Relaxed structures: amorphous SiO2/HfO2 with an oxide layer of 75% Na and 25% B

Each slab has the added oxide between SiO2 below and HfO2 above. Learned potentials melted, quenched and relaxed it. DFT then relaxed only its middle, for up to 12 steps.

A slab (B2Hf24Na6O102Si24), relaxed in r2SCAN:
158
Lattice="10.5 0 0 0 10.5 0 0 0 28" pbc="T T F"
O 5.884 4.93 5.141
O 6.747 2.186 5.227
O 7.482 9.965 5.293
O 4.007 6.961 5.425
O 6.456 7.503 5.439
O 4.28 2.982 5.59
O 2.08 8.963 5.633
O 2.395 1.121 5.709
Si 5.82 3.424 5.796
O 1.711 3.65 5.793
O 1.597 6.34 5.762
Si 5.43 6.338 5.868
Si 7.099 0.85 6.093
Si 2.645 7.499 6.115
Si 7.484 8.54 6.105
Si 2.865 2.581 6.23
O 9.919 5.189 6.212
O 8.898 7.745 6.151
Si 1.023 4.974 6.404
Si 1.762 10.338 6.464
O 0.201 0.15 6.793
O 5.765 0.5 6.993
Si 9.241 6.435 7.042
O 8.332 1.097 7.113
O 6.34 3.605 7.337
O 5.428 6.012 7.483
O 7.943 5.783 7.733
O 2.886 7.628 7.719
O 7.07 8.876 7.653
O 3.097 2.569 7.829
Si 9.657 0.679 7.923
O 2.472 10.2 7.907
O 1.308 4.886 8.006
Si 6.574 5.019 8.12
O 10.321 6.966 8.163
Si 6.027 9.979 8.243
Si 3.154 8.936 8.641
O 10.076 2.051 8.718
O 4.735 9.194 8.771
Si 0.468 5.731 9.071
O 9.885 10.028 9.052
Si 3.148 3.106 9.392
O 6.703 0.179 9.5
O 3.534 4.744 9.47
O 9.976 4.604 9.713
O 6.59 4.743 9.74
Na 6.06 7.394 9.675
O 1.936 8.933 9.832
Si 0.014 3.025 9.94
O 1.613 3.076 10.042
O 3.913 7.396 10.035
O 4.168 2.284 10.22
O 1.457 6.283 10.199
Si 0.508 9.624 10.166
Si 3.107 6.061 10.293
O 0.985 0.393 11.093
Si 6.527 0.609 11.082
O 6.815 2.239 11.098
Si 6.66 3.848 11.185
O 10.037 8.715 11.151
O 9.824 2.58 11.344
Na 3.789 8.943 11.746
O 7.843 10.278 11.701
O 5.267 0.074 11.848
O 3.208 5.867 11.921
O 8.006 4.305 12.024
O 5.408 4.366 12.08
Na 3.837 1.756 12.272
Si 9.062 9.437 12.255
Na 0.865 5.945 12.351
Si 9.201 3.355 12.65
Si 0.982 0.281 12.713
Si 4.1 4.901 12.876
O 1.921 9.462 13.087
O 9.979 10.414 13.175
O 3.087 3.716 13.277
O 8.611 8.272 13.334
O 10.446 4.163 13.356
O 1.566 1.534 13.473
O 0.413 7.733 13.687
O 8.664 2.365 13.823
B 1.492 8.538 14.027
B 9.582 7.609 14.106
O 4.421 5.757 14.201
Hf 1.501 3.276 14.461
O 9.218 6.943 15.188
O 2.157 8.406 15.175
Na 8.015 9.505 15.277
O 1.42 5.215 15.598
Hf 8.819 2.122 15.789
O 2.951 3.307 15.926
O 9.797 0.283 16.015
Hf 3.672 5.252 15.969
O 0.458 2.587 16.191
O 8.742 4.025 16.308
O 7.124 0.933 16.362
Hf 10.021 5.525 16.479
O 5.357 4.434 16.615
O 3.861 7.181 16.958
Hf 2.19 8.462 17.134
O 2.001 0.011 17.163
O 0.53 7.39 17.309
Hf 1.761 3.394 17.642
Hf 10.411 0.417 17.837
O 8.686 6.341 17.932
O 8.909 1.738 18.144
O 3.206 4.8 18.107
Hf 7.251 0.602 18.241
O 0.424 4.738 18.197
O 8.762 9.592 18.196
O 3.661 2.207 18.353
Hf 4.975 3.861 18.401
Hf 5.013 7.585 18.565
Hf 9.595 7.843 18.607
Na 8.66 3.997 18.714
O 3.52 9.027 18.701
Hf 2.925 0.508 18.867
O 1.169 1.816 18.943
O 6.205 9.158 18.881
O 6.255 2.222 19.001
O 5.815 5.745 19.035
O 0.805 9.269 19.002
O 4.731 0.424 20.628
O 9.98 0.426 20.626
O 4.727 3.913 20.63
O 9.976 3.914 20.636
O 4.729 7.414 20.624
O 9.978 7.412 20.626
O 2.004 0.417 20.817
O 7.254 0.42 20.824
O 2.001 3.913 20.83
O 7.252 3.917 20.833
O 2 7.41 20.814
O 7.251 7.418 20.821
Hf 0.884 2.164 21.116
Hf 6.136 2.167 21.118
Hf 0.884 5.661 21.115
Hf 6.136 5.666 21.113
Hf 0.889 9.164 21.103
Hf 6.139 9.168 21.111
Hf 3.47 0.413 22.207
Hf 8.724 0.417 22.211
Hf 3.472 3.911 22.213
Hf 8.72 3.916 22.219
Hf 3.469 7.411 22.203
Hf 8.72 7.417 22.208
O 2.321 2.159 22.642
O 4.76 2.165 22.587
O 7.572 2.166 22.647
O 10.012 2.163 22.59
O 2.322 5.666 22.639
O 4.76 5.665 22.579
O 7.571 5.672 22.641
O 10.011 5.668 22.587
O 2.321 9.161 22.628
O 4.76 9.165 22.575
O 7.573 9.167 22.639
O 10.012 9.168 22.57

A slab (B2Hf24Na6O102Si24), relaxed in r2SCAN:
158
Lattice="10.5 0 0 0 10.5 0 0 0 28" pbc="T T F"
O 0.84 8.941 5.028
O 9.098 7.178 5.271
O 5.346 7.885 5.347
O 3.725 9.862 5.292
O 8.989 4.465 5.533
O 6.382 10.398 5.482
O 1.665 0.791 5.595
O 8.192 1.866 5.688
O 4.191 5.452 5.724
O 6.791 5.821 5.748
Si 2.143 9.735 5.732
O 2.261 3.598 5.759
Si 9.937 8.491 5.807
Si 5.168 9.394 5.915
O 8.937 9.77 5.897
Si 8.383 5.905 6.017
Si 5.375 6.476 6.146
Si 7.77 0.373 6.196
Si 1.586 2.216 6.357
Si 9.028 3.075 6.385
O 0.037 2.566 6.563
Si 2.922 4.879 6.551
O 1.899 6.135 6.79
O 2.336 8.826 7.094
O 10.449 7.977 7.262
O 5.347 9.317 7.544
O 8.534 5.994 7.642
Si 1.474 7.513 7.57
O 2.355 1.893 7.744
O 5.153 6.781 7.743
O 7.542 0.557 7.791
O 8.458 3.424 7.883
O 3.437 4.273 7.982
Si 5.214 8.133 8.658
Si 2.932 2.97 8.797
Si 8.52 4.809 8.753
O 1.656 7.192 9.128
Si 7.567 0.682 9.384
O 4.157 2.174 9.518
O 3.912 8.414 9.536
O 7.152 4.918 9.681
O 6.477 8.084 9.666
O 6.045 0.275 9.847
O 1.854 3.29 9.931
O 8.862 10.347 9.872
O 9.393 5.09 10.128
O 7.727 2.094 10.194
Si 4.825 1.112 10.528
Si 1.27 7.579 10.637
O 0.208 8.775 10.563
O 0.662 0.999 10.688
Si 10.136 10.258 10.878
Si 3.829 8.863 11.083
Si 1.31 2.419 11.241
Si 7.944 5.202 11.179
O 3.84 10.482 11.153
Si 6.562 7.992 11.292
O 0.945 6.188 11.355
O 2.458 8.189 11.613
O 5.489 2.061 11.679
Si 7.106 2.369 11.674
O 0.107 3.414 11.738
O 7.166 6.573 11.669
O 5.04 8.161 11.89
O 7.354 9.246 11.907
O 7.307 3.905 12.044
Na 4.054 3.847 12.077
Si 0.16 4.992 12.127
O 2.405 2.336 12.367
O 9.681 10.229 12.438
O 9.139 5.437 12.536
O 7.694 1.326 12.777
Si 8.127 10.237 12.923
O 0.825 5.082 13.613
Na 2.251 6.818 13.937
O 3.947 5.206 14.022
Na 1.349 2.91 14.358
O 7.908 9.82 14.428
Hf 9.615 5.545 14.746
B 4.318 4.372 14.876
O 8.11 6.805 14.988
Na 8.419 1.489 15.487
O 0.147 7.074 15.521
O 4.707 3.448 15.649
O 9.955 3.895 15.765
Hf 8.828 8.552 15.772
O 10.152 10.071 15.852
Na 6.2 6.851 16.205
O 7.287 8.889 16.984
O 7.089 4.893 17.187
Na 5.58 10.299 17.2
O 6.711 1.889 17.286
O 1.718 5.153 17.327
O 1.504 1.762 17.397
O 9.506 1.755 17.411
O 4.519 8.104 17.483
O 1.705 8.789 17.451
Hf 5.695 3.564 17.557
O 4.555 5.639 17.605
Hf 0.644 6.969 17.559
Hf 0.23 0.038 17.661
Hf 0.082 3.522 17.711
O 9.597 8.27 17.817
O 9.729 5.556 17.983
B 4.504 6.92 18.131
O 3.921 0.141 18.604
O 3.953 3.301 18.638
Hf 8.03 1.666 18.879
Hf 8.015 5.159 18.93
Hf 3.022 8.879 18.934
Hf 7.91 8.861 18.911
Hf 2.75 1.68 18.971
Hf 2.886 5.11 18.956
O 9.239 10.464 19.057
O 9.169 3.421 19.164
O 7.122 6.982 19.343
O 1.482 3.521 19.41
O 6.643 3.52 19.398
O 1.5 6.891 19.392
O 4.002 6.955 19.416
O 1.508 10.47 19.437
O 6.745 10.47 19.397
O 2.661 1.718 21.067
O 7.91 1.729 21.059
O 2.663 5.223 21.066
O 7.913 5.215 21.058
O 2.66 8.72 21.066
O 7.908 8.716 21.058
O 0.136 1.722 21.253
O 5.384 1.722 21.253
O 0.139 5.223 21.258
O 5.387 5.22 21.251
O 0.134 8.722 21.253
O 5.382 8.722 21.254
Hf 1.256 3.471 21.549
Hf 6.507 3.471 21.544
Hf 6.502 6.971 21.541
Hf 1.253 10.471 21.549
Hf 6.499 10.472 21.541
Hf 1.255 6.972 21.551
Hf 3.921 1.719 22.649
Hf 9.168 1.721 22.642
Hf 3.923 5.22 22.647
Hf 9.168 5.219 22.645
Hf 3.918 8.72 22.65
Hf 9.166 8.72 22.642
O 2.632 3.473 23.019
O 7.879 3.473 23.02
O 2.63 6.973 23.022
O 7.878 6.968 23.011
O 2.627 10.47 23.021
O 7.876 10.473 23.007
O 5.074 3.47 23.071
O 10.321 3.469 23.073
O 5.072 6.97 23.07
O 10.318 6.972 23.074
O 5.069 10.471 23.073
O 10.316 10.471 23.071

A slab (B2Hf24Na6O102Si24), relaxed in r2SCAN:
158
Lattice="10.5 0 0 0 10.5 0 0 0 28" pbc="T T F"
O 9.739 0.756 5.09
O 1.187 9.284 5.22
O 9.006 8.667 5.418
O 8.738 3.546 5.517
O 8.251 6.157 5.502
Si 10.173 9.781 5.676
O 3.973 8.956 5.819
O 6.047 0.08 5.935
O 2.245 6.961 5.877
Si 9.345 2.083 6.001
O 5.645 2.652 6.027
O 3.972 4.904 6.026
O 6.487 8.022 6.088
Si 2.411 8.58 6.092
Si 8.047 7.609 6.215
Si 8.325 4.835 6.439
O 3.032 2.526 6.545
Si 5.438 9.182 6.495
Si 6.451 1.424 6.739
O 0.265 2.458 6.667
Si 4.377 3.445 6.658
Si 2.793 5.747 6.805
O 8.058 1.578 6.861
Si 1.647 2.975 7.299
O 1.712 4.614 7.277
O 6.914 4.845 7.286
O 10.213 9.863 7.297
O 9.506 5.06 7.551
O 2.159 9.079 7.628
O 8.411 7.379 7.824
O 3.34 6.514 8.118
O 5.422 9.258 8.138
O 4.755 3.789 8.219
O 0.404 7.352 8.221
Si 0.667 8.96 8.241
O 5.941 1.275 8.272
Si 9.608 6.411 8.45
O 1.731 2.239 8.729
Si 6.05 4.673 8.667
O 5.601 6.116 9.249
Si 5.933 10.392 9.186
O 7.028 3.776 9.575
Si 4.027 6.54 9.59
O 0.384 9.428 9.709
O 7.407 10.048 9.797
Na 4.221 2.347 9.929
O 9.414 6.046 10.002
O 3.612 7.98 10.249
Si 1.329 2.514 10.342
O 4.965 0.251 10.429
O 0.209 3.74 10.365
O 3.641 5.394 10.693
O 0.613 1.17 10.964
O 8.085 1.752 11.045
Si 7.443 3.226 11.037
Si 9.876 4.906 11.087
O 2.56 2.84 11.234
Si 0.404 10.088 11.155
Si 7.863 0.144 11.269
O 8.474 4.297 11.668
O 9.323 9.977 11.728
O 6.029 3.243 11.784
Si 3.13 8.441 11.779
B 5.101 0.067 11.893
O 1.653 9.264 11.873
Na 7.59 6.765 12.08
O 6.58 10.371 12.244
O 0.026 5.749 12.295
Si 4.116 5.749 12.252
O 5.575 6.249 12.415
O 4.288 9.433 12.358
O 4.576 1.279 12.624
O 3.046 7.012 12.582
Si 5.044 2.781 12.954
O 4.04 4.186 13.152
Na 1.789 2.838 13.379
Si 10.178 5.786 13.918
O 8.8 6.66 14.127
O 10.101 4.208 14.282
O 5.727 2.766 14.434
Na 4.888 9.772 14.619
O 0.877 6.473 14.749
O 0.66 1.647 15.008
O 8.472 1.746 15.015
O 3.774 6.312 15.116
B 5.11 6.683 15.213
O 6.004 5.603 15.262
Na 9.625 10.146 15.326
Hf 4.43 4.177 15.435
O 3.045 2.775 15.468
O 5.719 7.862 15.454
Hf 9.857 2.953 15.794
Hf 7.65 6.864 15.803
Hf 6.851 2.019 16.091
Hf 1.968 6.065 16.343
O 3.465 10.254 16.348
Hf 2 1.202 16.399
O 8.456 5.144 16.424
O 8.312 8.611 16.59
O 6.041 0.45 16.806
O 0.832 10.04 16.843
O 0.764 4.576 16.856
O 5.627 3.417 16.956
O 3.63 4.969 17.166
O 8.253 2.792 17.376
O 0.582 2.121 17.598
O 1.52 7.298 17.732
Hf 4.423 10.482 18.007
O 3.596 1.782 18.143
O 7.236 6.735 18.07
Hf 7.754 4.608 18.192
Hf 7.752 8.625 18.509
Hf 0.938 9.023 18.455
Hf 4.278 3.618 18.575
Hf 0.711 3.711 18.678
Na 4.865 6.955 19.032
O 5.998 9.479 19.023
O 9.506 4.631 19.148
O 9.514 9.411 19.1
O 2.682 9.765 19.079
O 2.494 4.356 19.221
O 5.94 4.589 19.19
O 0.765 3.149 20.791
O 4.29 3.15 20.793
O 7.777 3.147 20.796
O 0.779 8.4 20.789
O 4.299 8.401 20.786
O 7.789 8.398 20.791
O 0.78 0.427 20.982
O 4.285 0.429 20.98
O 7.783 0.429 20.989
O 0.782 5.675 20.989
O 4.287 5.676 20.99
O 7.783 5.678 20.995
Hf 2.532 4.569 21.273
Hf 6.035 4.563 21.282
Hf 9.529 4.563 21.28
Hf 2.534 9.818 21.266
Hf 6.036 9.814 21.27
Hf 9.531 9.813 21.273
Hf 0.776 1.9 22.374
Hf 4.282 1.899 22.375
Hf 7.779 1.9 22.382
Hf 0.785 7.152 22.375
Hf 4.29 7.154 22.374
Hf 7.788 7.154 22.381
O 2.524 3.199 22.741
O 2.54 8.452 22.738
O 6.04 8.45 22.749
O 2.53 0.759 22.792
O 6.027 0.754 22.797
O 9.532 0.754 22.799
O 6.029 3.197 22.759
O 9.523 3.197 22.757
O 2.536 6.012 22.798
O 6.035 6.008 22.806
O 9.538 6.007 22.803
O 9.536 8.45 22.752

A slab (B2Hf24Na6O102Si24), relaxed in r2SCAN:
158
Lattice="10.5 0 0 0 10.5 0 0 0 28" pbc="T T F"
O 0.157 7.94 5.219
O 8.508 2.124 5.251
O 2.84 7.321 5.301
O 8 7.351 5.262
O 0.565 1.267 5.406
O 2.162 9.77 5.415
O 5.884 2.443 5.491
O 5.411 6.386 5.466
O 3.276 1.653 5.622
O 7.429 4.682 5.619
O 9.048 9.944 5.617
Si 1.643 8.293 5.798
Si 9.534 1 5.884
Si 7.337 3.072 5.925
Si 6.974 6.236 5.938
Si 9.2 8.319 5.868
Si 1.981 0.748 6.031
Si 3.934 6.487 6.16
Si 4.66 1.943 6.44
O 3.195 5.057 6.386
O 4.979 0.571 7.256
O 1.437 8.235 7.395
O 9.583 1.3 7.487
O 7.467 2.858 7.533
O 4.41 3.12 7.53
O 7.012 6.582 7.539
O 9.196 7.953 7.471
O 4.149 7.168 7.602
O 1.915 0.639 7.676
Si 3.121 4.091 7.673
O 1.792 3.168 7.805
O 7.395 0.229 8.103
Si 8.22 1.629 8.291
Si 5.835 0.018 8.509
Si 8.152 7.243 8.499
Si 1.863 1.843 8.768
O 5.499 8.993 8.829
Si 4.379 7.864 9.021
Si 1.545 8.267 8.98
O 3.471 4.821 9.077
O 8.69 6.072 9.454
O 7.9 8.506 9.515
O 3.043 8.651 9.463
O 0.575 9.402 9.49
O 0.453 1.475 9.596
O 1.149 6.856 9.664
O 5.641 0.963 9.825
O 8.208 1.797 9.897
O 2.821 2.048 10.062
O 4.738 6.778 10.169
Si 0.388 0.122 10.503
Si 3.999 5.341 10.524
Si 6.94 1.236 10.778
Si 8.28 9.057 10.99
Si 8.748 6.039 11.071
Si 1.244 6.364 11.223
O 9.553 10.06 11.269
O 5.089 4.497 11.386
O 2.616 5.513 11.37
O 7.14 10.197 11.416
O 10.275 5.661 11.503
O 7.685 4.961 11.594
O 1.498 0.388 11.652
Si 2.378 1.835 11.696
O 8.47 7.574 11.727
O 6.643 2.402 11.813
O 1.236 2.92 12.199
Si 6.463 4.002 12.161
O 1.28 7.656 12.205
O 3.632 1.701 12.621
Na 4.797 10.354 12.586
B 1.872 7.859 13.473
Na 0.156 0.37 13.655
Si 0.603 3.357 13.673
O 6.544 4.03 13.749
Na 9.713 6.76 13.694
O 9.495 3.02 13.798
O 0.805 4.918 14.03
O 2.672 6.909 14.001
O 5.954 9.133 14.03
O 1.48 8.991 14.137
B 7.135 8.843 14.344
O 8.35 8.544 14.552
O 1.424 2.447 14.74
Na 3.772 2.769 14.687
Hf 8.124 3.838 15.087
O 8.274 5.744 15.262
Na 4.584 8.099 15.51
Hf 1.771 5.865 15.571
O 0.143 7.112 15.72
O 0.272 0.389 15.892
Hf 1.122 9.025 16.144
O 2.945 4.382 16.176
O 6.891 2.97 16.406
Hf 8.615 7.337 16.527
O 2.676 7.51 16.468
O 9.92 3.476 16.623
Hf 0.951 2.044 16.686
O 6.724 8.192 16.809
O 2.848 9.937 16.758
O 9.775 8.93 17.067
O 2.893 2.063 17.388
O 1.422 5.678 17.925
O 8.763 6.041 17.988
O 5.202 0.621 18.137
O 7.841 0.597 18.14
Hf 6.571 2.28 18.19
Hf 3.064 4.086 18.165
O 4.16 5.773 18.335
Hf 6.394 9.449 18.338
Hf 3.081 0.306 18.411
O 0.913 0.675 18.393
Hf 9.944 4.517 18.387
Hf 2.834 7.222 18.403
Hf 9.633 10.208 18.517
Na 6.391 5.85 18.644
O 1.142 3.333 18.832
O 4.852 3.206 18.871
O 8.239 3.317 18.903
O 1.351 8.542 18.892
O 4.551 8.573 18.86
O 8.183 8.685 18.989
O 2.949 4.609 20.526
O 6.446 4.615 20.524
O 9.948 4.609 20.521
O 2.95 9.857 20.525
O 6.447 9.864 20.522
O 9.944 9.86 20.523
O 2.947 2.08 20.718
O 6.446 2.087 20.716
O 9.948 2.083 20.718
O 2.947 7.329 20.72
O 6.447 7.337 20.723
O 9.947 7.332 20.713
Hf 1.198 3.196 21.008
Hf 4.696 3.2 21.007
Hf 8.197 3.201 21.005
Hf 1.198 8.446 21.005
Hf 4.696 8.449 21.009
Hf 8.198 8.451 21.006
Hf 2.946 0.61 22.11
Hf 6.446 0.614 22.106
Hf 9.945 0.611 22.108
Hf 2.946 5.86 22.111
Hf 6.446 5.863 22.111
Hf 9.946 5.862 22.105
O 1.197 1.758 22.537
O 4.696 1.76 22.534
O 8.196 1.761 22.531
O 1.197 4.566 22.479
O 4.698 4.568 22.482
O 8.197 4.569 22.479
O 1.194 7.009 22.534
O 4.695 7.009 22.538
O 8.2 7.011 22.533
O 1.195 9.816 22.476
O 4.698 9.818 22.483
O 8.197 9.819 22.481

A slab (B2Hf24Na6O102Si24), relaxed in r2SCAN:
158
Lattice="10.5 0 0 0 10.5 0 0 0 29" pbc="T T F"
O 2.934 7.616 5.495
O 2.021 5.082 5.649
O 2.283 10.496 5.863
O 10.009 3.853 6.014
O 4.697 5.555 6.053
Si 3.159 6.142 6.179
O 1.854 2.555 6.268
O 7.084 4.106 6.269
Si 1.091 3.98 6.447
Si 2.674 8.983 6.377
O 6.705 0.15 6.627
Si 2.622 1.268 6.847
O 4.266 1.364 6.835
O 9.384 10.019 6.824
Si 8.585 3.684 6.86
Si 6.032 5.204 6.943
O 4.204 9.258 6.954
Si 5.177 0.056 7.234
O 8.49 2.088 7.204
O 6.965 6.523 7.197
O 1.292 8.655 7.208
Si 8.154 0.487 7.355
O 9.471 7.399 7.427
Si 10.236 8.835 7.62
O 2.877 6.383 7.766
O 1.141 4.42 8.013
O 8.774 4.814 8.041
Si 8.352 6.4 8.059
O 2.164 1.002 8.407
O 5.543 4.683 8.417
Si 2.068 5.465 8.829
O 5.476 10.496 8.797
O 8.065 0.122 8.933
O 3.756 2.885 9.142
O 0.722 6.464 9.22
O 10.206 9.215 9.2
O 6.379 2.287 9.485
Si 5.245 3.485 9.523
O 8.078 6.838 9.594
Si 6.699 0.686 9.683
Si 2.549 1.936 9.666
Si 0.603 7.911 9.983
O 1.239 2.772 10.098
Na 3.914 9.492 10.141
O 2.902 5.587 10.21
O 2.196 8.131 10.309
O 2.946 0.989 10.936
O 5.058 3.934 11.054
Si 8.548 7.107 11.132
O 6.634 0.11 11.166
O 10.051 7.708 11.207
Si 3.008 6.871 11.373
Si 1.054 3.189 11.659
O 4.29 7.96 11.714
O 10.385 4.258 11.815
O 7.566 8.216 11.785
B 8.937 4.371 12.03
O 8.526 5.723 11.968
O 2.518 3.66 12.137
Si 4.031 4.268 12.287
O 8.206 3.369 12.37
O 3.834 5.819 12.43
Si 7.083 9.632 12.421
Si 2.27 0.828 12.453
O 0.916 1.782 12.516
O 1.77 7.139 12.459
O 1.771 9.825 12.578
Si 4.722 7.977 13.338
O 5.71 9.311 13.303
Na 0.273 5.745 13.436
Si 1.853 8.44 13.436
O 3.375 1.245 13.528
O 7.941 10.349 13.545
Na 9.17 1.744 13.612
O 4.619 3.603 13.635
O 3.349 8.408 14.098
Na 7.058 3.762 14.292
O 5.52 6.932 14.296
Si 4.419 2.161 14.409
O 5.901 1.584 14.466
O 0.668 8.396 14.495
O 10.039 4.098 14.973
O 1.889 5.77 15.11
Na 1.726 3.603 15.31
Hf 6.528 10.364 15.287
O 8.459 2.461 15.795
O 7.378 8.563 15.804
O 3.788 2.394 15.857
B 9.394 3.482 15.923
Hf 0.883 7.073 16.027
Hf 6.374 6.949 16.121
O 4.765 9.916 16.067
O 7.444 5.321 16.319
O 9.491 7.49 16.75
O 7.505 0.298 16.951
Na 3.211 5.506 17.2
O 2.189 7.826 17.309
O 9.589 3.704 17.38
O 2.097 3.47 17.523
O 9.897 0.249 17.583
O 4.966 7.479 17.564
Hf 3.629 9.323 17.577
O 2.19 0.249 17.651
O 0.517 5.809 17.694
Hf 8.603 9.054 17.67
Hf 8.667 1.787 17.798
Hf 3.5 2.035 17.845
Hf 8.814 5.627 17.905
O 7.509 7.201 18.125
O 4.593 0.213 18.766
O 4.901 3.012 18.875
Hf 0.904 3.943 19.042
O 10.412 8.801 19.012
Hf 1.238 7.194 19.143
Hf 0.734 0.294 19.169
O 7.178 9.357 19.337
O 7.647 1.417 19.421
O 10.183 2.087 19.398
O 7.541 4.779 19.426
O 2.379 5.451 19.435
Hf 5.967 7.616 19.361
O 2.207 2.003 19.489
O 2.958 8.522 19.525
O 9.985 5.445 19.738
Hf 6.022 0.421 20.297
Hf 5.871 4.01 20.376
O 5.001 6.038 20.363
O 7.382 7.195 20.822
O 1.799 0.017 21.024
O 5.327 8.709 21.025
O 1.435 3.873 21.149
O 9.81 10.492 21.147
O 1.653 7.133 21.164
Hf 3.011 1.881 21.286
O 6.55 2.391 21.285
Hf 8.617 1.738 21.438
O 4.059 3.699 21.438
Hf 8.65 5.561 21.403
O 9.696 7.351 21.401
Hf 2.953 5.494 21.463
Hf 3.242 8.917 21.472
O 9.305 3.656 21.642
O 4.238 0.341 21.71
O 7.309 0.154 21.806
Hf 8.312 8.86 21.809
O 6.741 5.073 22.183
Hf 5.867 6.937 22.262
O 3.872 7.084 22.524
Hf 0.618 0.09 22.736
Hf 0.442 3.705 22.843
O 1.83 1.922 22.949
Hf 0.556 7.243 22.862
O 9.826 1.74 23.13
O 1.911 8.969 23.102
O 1.823 5.348 23.172
O 9.846 5.531 23.183
O 7.143 8.064 23.214
O 9.884 9.001 23.287

A slab (B2Hf24Na6O102Si24), relaxed in r2SCAN:
158
Lattice="10.5 0 0 0 10.5 0 0 0 29" pbc="T T F"
O 0.076 7.246 5.486
O 2.615 6.814 5.662
O 7.717 6.801 6.015
O 3.907 4.44 6.067
O 1.752 9.341 6.128
O 5.443 2.107 6.153
O 6.523 4.466 6.204
Si 1.427 7.761 6.238
O 3.986 0.092 6.312
O 5.176 6.732 6.304
Si 9.23 7.217 6.415
Si 3.738 6.014 6.495
O 6.92 10.473 6.498
Si 5.208 3.607 6.63
O 9.103 8.836 6.601
Si 5.449 0.635 6.832
Si 6.545 5.991 6.771
Si 2.524 10.424 7.06
O 1.488 1.186 7.286
Si 8.323 10.082 7.269
O 9.348 0.839 7.471
O 10.342 3.313 7.5
O 9.539 5.99 7.459
O 1.266 7.563 7.854
Si 0.108 1.765 7.98
O 3.376 6.123 8.08
O 5.057 3.62 8.246
Si 10.142 4.735 8.28
O 6.45 5.825 8.422
O 5.37 0.556 8.451
O 2.964 9.984 8.579
O 7.96 9.428 8.695
O 1.083 5.178 8.891
Si 2.001 6.512 8.851
Si 5.653 4.68 9.309
Si 4.172 0.146 9.457
O 0.232 1.803 9.587
O 9.17 4.634 9.596
O 6.526 3.783 10.331
O 4.545 5.348 10.253
Si 8.008 9.205 10.271
O 3.655 1.358 10.372
O 2.418 6.912 10.359
O 4.725 9.51 10.437
O 6.877 8.104 10.673
O 7.55 0.155 10.858
O 9.408 8.789 10.98
Si 0.283 2.226 11.154
Si 9.53 4.859 11.174
Si 3.646 6.265 11.215
O 0.256 3.827 11.437
Si 5.531 8.596 11.455
O 9.896 6.345 11.638
Si 3.15 1.382 11.939
O 1.531 1.575 11.881
O 9.457 1.672 11.869
Si 6.817 3.705 11.909
O 4.566 7.392 11.884
Si 8.036 1.018 12.116
O 8.23 4.481 12.1
Si 9.775 7.844 12.306
O 6.928 2.165 12.402
O 3.759 2.776 12.52
O 3.169 5.341 12.453
O 5.708 4.45 12.844
O 6.059 9.242 12.847
O 3.537 0.19 12.864
Si 4.093 4.192 13.132
O 8.349 7.874 13.235
O 0.453 8.216 13.261
O 8.185 0.073 13.431
Si 7.436 9.132 13.728
Na 2.138 9.47 14.001
Na 7.798 5.625 14.122
Na 5.097 0.379 14.384
O 3.86 4.22 14.739
O 8.415 3.573 15.155
O 6.993 9.192 15.24
Na 8.873 1.297 15.323
O 6.01 6.488 15.284
Na 0.309 7.775 15.687
O 4.28 9.482 15.926
Hf 4.961 5.12 16.125
Na 1.935 3.003 16.277
O 9.794 9.817 16.267
Hf 5.665 8.189 16.439
O 1.717 9.801 16.386
Hf 8.751 4.104 16.913
O 0.232 4.505 16.884
B 0.514 10.369 16.85
O 0.483 1.344 16.974
O 4.151 6.631 17.086
O 6.372 3.961 17.173
O 8.13 5.915 17.333
O 7.637 0.962 17.447
O 3.822 1.413 17.583
Hf 3.32 9.982 17.642
O 7.261 8.371 17.725
O 4.148 4.098 17.92
O 0.579 6.947 17.919
Hf 8.649 9.809 17.913
B 5.471 3.809 18.189
O 4.844 8.743 18.302
O 0.32 9.987 18.384
O 9.27 3.049 18.682
Hf 0.592 5.056 18.727
O 1.702 3.242 18.943
Hf 0.35 1.612 18.983
Hf 7.763 6.865 19.03
Hf 3.973 7.107 19.111
O 2.546 8.627 19.116
Hf 7.311 1.825 19.207
Hf 3.581 2.398 19.237
O 5.723 3.217 19.372
Hf 0.614 8.17 19.388
O 9.086 8.4 19.416
O 5.821 6.223 19.528
O 9.056 0.648 19.646
O 2.285 0.819 19.615
O 2.293 5.903 19.631
O 5.861 0.642 19.704
O 9.393 5.702 19.686
O 0.524 1.883 21.288
O 4.015 1.882 21.288
O 7.521 1.878 21.286
O 0.528 7.13 21.269
O 4.011 7.13 21.27
O 7.521 7.124 21.267
O 0.523 4.6 21.481
O 4.023 4.601 21.481
O 7.522 4.596 21.472
O 0.526 9.854 21.471
O 4.021 9.855 21.471
O 7.523 9.851 21.465
Hf 2.273 0.474 21.768
Hf 5.773 0.468 21.763
Hf 9.274 0.468 21.764
Hf 2.272 5.718 21.76
Hf 5.773 5.712 21.755
Hf 9.273 5.711 21.755
Hf 0.523 3.131 22.875
Hf 4.022 3.131 22.875
Hf 7.523 3.129 22.871
Hf 0.525 8.378 22.856
Hf 4.021 8.379 22.856
Hf 7.523 8.376 22.851
O 5.773 1.833 23.241
O 9.273 1.831 23.243
O 2.271 7.085 23.234
O 5.771 7.083 23.221
O 9.274 7.081 23.223
O 2.272 1.835 23.251
O 2.273 4.28 23.294
O 5.776 4.277 23.294
O 9.269 4.276 23.293
O 2.273 9.528 23.288
O 5.775 9.524 23.283
O 9.271 9.521 23.281
